Relaxed structures: F-43m YPtSb(100) on Fm-3m NaBr(100)

4 cells of YPtSb(100) on 5 of NaBr(100), with [01-1] along [01-3]; the film is strained by +0.3% and +0.3% in the plane and −0.1% along its normal. The learned potential PET-MAD placed the film on the substrate, for up to three pairs of terminations. DFT then relaxed up to 6 Å on each side of the interface, with the rest of the substrate held and the rest of the film rigid, and the same atoms of each slab alone.

The interface (35 Br, 35 Na, 28 Pt, 28 Sb and 28 Y atoms), relaxed in r2SCAN+rVV10:
154
Lattice="4.165 8.3299 0 -8.3299 4.165 0 0 0 56" pbc="T T F"
Br -2.081 2.077 6.908
Br -6.246 6.242 6.908
Br -2.081 6.242 6.908
Br 2.084 6.242 6.908
Br -2.081 10.407 6.908
Na -4.162 4.162 7.037
Na 0.003 4.162 7.037
Na -4.162 8.327 7.037
Na 0.003 8.327 7.037
Na -4.162 12.492 7.037
Na -2.074 2.085 9.899
Br -4.165 4.162 9.936
Br 0 4.162 9.936
Na -6.239 6.25 9.899
Na -2.074 6.25 9.899
Na 2.091 6.25 9.899
Br -4.165 8.327 9.936
Br 0 8.327 9.936
Na -2.074 10.415 9.899
Br -4.165 12.492 9.936
Na 0 0 12.869
Br -2.083 2.083 12.869
Na -4.165 4.165 12.869
Na 0 4.165 12.869
Br -6.247 6.247 12.869
Br -2.083 6.247 12.869
Br 2.083 6.247 12.869
Na -4.165 8.33 12.869
Na 0 8.33 12.869
Br -2.083 10.412 12.869
Br 0 0 15.814
Na -2.083 2.083 15.814
Br -4.165 4.165 15.814
Br 0 4.165 15.814
Na -6.247 6.247 15.814
Na -2.083 6.247 15.814
Na 2.083 6.247 15.814
Br -4.165 8.33 15.814
Br 0 8.33 15.814
Na -2.083 10.412 15.814
Na 0 0 18.759
Br -2.083 2.083 18.759
Na -4.165 4.165 18.759
Na 0 4.165 18.759
Br -6.247 6.247 18.759
Br -2.083 6.247 18.759
Br 2.083 6.247 18.759
Na -4.165 8.33 18.759
Na 0 8.33 18.759
Br -2.083 10.412 18.759
Na -2.08 10.408 21.587
Br -4.095 4.132 21.676
Br 0.001 4.166 21.741
Na -6.252 6.184 21.722
Na -2.078 6.309 21.727
Na 2.047 6.272 21.745
Br -4.233 8.358 21.681
Na -2.041 2.053 21.755
Br 4.127 8.301 21.754
Br 0.043 8.352 21.759
Br -2.088 10.404 24.384
Na -4.003 4.19 24.58
Na -0.005 4.171 24.65
Br -6.209 6.081 24.582
Br -2.121 6.407 24.595
Na -4.334 8.287 24.598
Na -0.052 8.448 24.941
Na -4.101 12.376 24.928
Br -1.944 2.043 25.081
Br 1.961 6.287 25.105
Pt -2.02 10.4 27.061
Pt 0.061 4.153 27.505
Y -1.125 1.901 28.292
Sb -2.147 5.225 28.348
Y 1.241 6.413 28.286
Sb -6.06 7.246 28.344
Sb -4.099 11.487 28.346
Y -5.132 4.225 28.413
Y -3.078 8.246 28.406
Sb 0.052 9.319 28.35
Pt -3.079 3.098 30.023
Pt -7.253 5.204 30.019
Pt -0.958 7.271 30.017
Pt -5.132 9.377 30.018
Sb -0.987 2.069 31.605
Sb -5.15 4.162 31.639
Y -2.016 5.183 31.624
Sb 1.107 6.241 31.602
Y -6.194 7.293 31.622
Sb -3.061 8.314 31.636
Y 0.053 9.353 31.635
Y -4.1 11.45 31.633
Pt 0.06 4.155 33.258
Pt -4.105 6.238 33.258
Pt 2.143 8.32 33.258
Pt -2.022 10.403 33.258
Y -0.983 2.073 34.897
Y -5.148 4.155 34.897
Sb -2.025 5.197 34.897
Y 1.099 6.238 34.897
Sb -6.19 7.279 34.897
Y -3.066 8.32 34.897
Sb 0.058 9.362 34.897
Sb -4.107 11.444 34.897
Pt -3.063 3.114 36.538
Pt -7.229 5.197 36.538
Pt -0.981 7.279 36.538
Pt -5.146 9.361 36.538
Sb -0.984 2.073 38.176
Sb -5.149 4.155 38.176
Y -2.025 5.196 38.176
Sb 1.099 6.238 38.176
Y -6.189 7.279 38.176
Sb -3.066 8.32 38.176
Y 0.058 9.361 38.176
Y -4.107 11.444 38.176
Pt 0.06 4.155 39.817
Pt -4.105 6.238 39.817
Pt 2.143 8.32 39.817
Pt -2.022 10.403 39.817
Y -0.983 2.073 41.455
Y -5.148 4.155 41.455
Sb -2.025 5.197 41.455
Y 1.099 6.238 41.455
Sb -6.19 7.279 41.455
Y -3.066 8.32 41.455
Sb 0.058 9.362 41.455
Sb -4.107 11.444 41.455
Pt -3.063 3.114 43.096
Pt -7.229 5.197 43.096
Pt -0.981 7.279 43.096
Pt -5.146 9.361 43.096
Sb -0.981 2.072 44.715
Sb -5.148 4.156 44.715
Y -2.022 5.198 44.712
Sb 1.1 6.238 44.715
Y -6.189 7.278 44.713
Sb -3.064 8.32 44.715
Y 0.058 9.36 44.713
Y -4.104 11.445 44.712
Pt 0.059 4.154 46.354
Pt -4.106 6.237 46.352
Pt 2.142 8.319 46.352
Pt -2.024 10.402 46.354
Y -0.88 2.021 47.966
Y -5.256 4.209 47.969
Sb -1.997 5.256 48.029
Y 0.991 6.292 47.969
Sb -6.222 7.215 48.028
Y -2.963 8.268 47.966
Sb 0.026 9.298 48.028
Sb -4.079 11.503 48.029
Pt -3.07 3.112 49.098
Pt -5.153 9.359 49.098

The strained slab of F-43m YPtSb(100) alone (28 Pt, 28 Sb and 28 Y atoms), relaxed in r2SCAN+rVV10:
84
Lattice="4.165 8.3299 0 -8.3299 4.165 0 0 0 35.84" pbc="T T F"
Pt 0.059 4.154 7.03
Pt -2.024 10.402 7.03
Y -1.042 1.952 8.123
Y -5.087 4.274 8.123
Sb -2.094 5.231 8.057
Y 1.16 6.356 8.123
Sb -6.117 7.242 8.056
Y -3.124 8.199 8.123
Sb 0.13 9.324 8.056
Sb -4.177 11.478 8.057
Pt -3.065 3.112 9.77
Pt -7.231 5.194 9.77
Pt -0.983 7.277 9.77
Pt -5.148 9.36 9.77
Sb -0.985 2.066 11.369
Sb -5.146 4.157 11.369
Y -2.018 5.191 11.364
Sb 1.101 6.239 11.369
Y -6.196 7.28 11.364
Sb -3.068 8.313 11.369
Y 0.052 9.363 11.364
Y -4.1 11.438 11.364
Pt 0.058 4.152 13.001
Pt -4.107 6.234 13.001
Pt 2.14 8.317 13.001
Pt -2.025 10.399 13.001
Y -0.986 2.069 14.64
Y -5.151 4.151 14.64
Sb -2.027 5.193 14.64
Y 1.097 6.234 14.64
Sb -6.192 7.276 14.64
Y -3.068 8.316 14.64
Sb 0.055 9.358 14.64
Sb -4.11 11.441 14.64
Pt -3.066 3.11 16.28
Pt -7.231 5.193 16.28
Pt -0.984 7.275 16.28
Pt -5.149 9.358 16.28
Sb -0.986 2.069 17.919
Sb -5.151 4.152 17.919
Y -2.027 5.193 17.919
Sb 1.096 6.234 17.919
Y -6.192 7.275 17.919
Sb -3.069 8.317 17.919
Y 0.055 9.358 17.919
Y -4.109 11.44 17.919
Pt 0.058 4.152 19.56
Pt -4.107 6.234 19.56
Pt 2.14 8.317 19.56
Pt -2.025 10.399 19.56
Y -0.986 2.069 21.198
Y -5.151 4.151 21.198
Sb -2.027 5.193 21.198
Y 1.097 6.234 21.198
Sb -6.192 7.276 21.198
Y -3.068 8.316 21.198
Sb 0.055 9.358 21.198
Sb -4.11 11.441 21.198
Pt -3.066 3.11 22.839
Pt -7.231 5.193 22.839
Pt -0.984 7.275 22.839
Pt -5.149 9.358 22.839
Sb -0.984 2.069 24.458
Sb -5.15 4.152 24.458
Y -2.024 5.194 24.455
Sb 1.097 6.235 24.458
Y -6.191 7.274 24.456
Sb -3.066 8.316 24.458
Y 0.056 9.357 24.456
Y -4.107 11.442 24.455
Pt 0.056 4.151 26.097
Pt -4.109 6.233 26.095
Pt 2.139 8.316 26.095
Pt -2.026 10.398 26.097
Y -0.883 2.017 27.709
Y -5.259 4.206 27.712
Y 0.989 6.288 27.712
Y -2.965 8.264 27.709
Sb -1.999 5.252 27.772
Sb -6.224 7.212 27.771
Sb 0.023 9.294 27.771
Sb -4.082 11.5 27.772
Pt -3.073 3.108 28.841
Pt -5.155 9.355 28.841
